Relaxed crystal structures

Hf3SiC (Cmcm), relaxed in r2SCAN+rVV10:
{"group": "Cmcm", "cell": {"a": 3.418, "b": 11.006, "c": 8.657}, "sites": [["Hf", "4c", 0, 0.0566, 0.25], ["Hf", "8f", 0, 0.3682, 0.0513], ["Si", "4c", 0, 0.7486, 0.25], ["C", "4a", 0, 0, 0]]}

Hf2Ti2C3 (C2/m), relaxed in r2SCAN+rVV10:
{"group": "C2/m", "cell": {"a": 10.687, "b": 3.216, "c": 5.419, "beta": 103.57}, "sites": [["Hf", "4i", 0.3805, 0, 0.1337], ["Ti", "4i", 0.1418, 0, 0.356], ["C", "2a", 0, 0, 0], ["C", "4i", 0.2497, 0, 0.7402]]}

Hf4C3 (C2/m), relaxed in r2SCAN+rVV10:
{"group": "C2/m", "cell": {"a": 10.824, "b": 3.291, "c": 5.649, "beta": 100.2}, "sites": [["Hf", "4i", 0.3751, 0, 0.1152], ["Hf", "4i", 0.1332, 0, 0.3666], ["C", "2a", 0, 0, 0], ["C", "4i", 0.2512, 0, 0.7473]]}
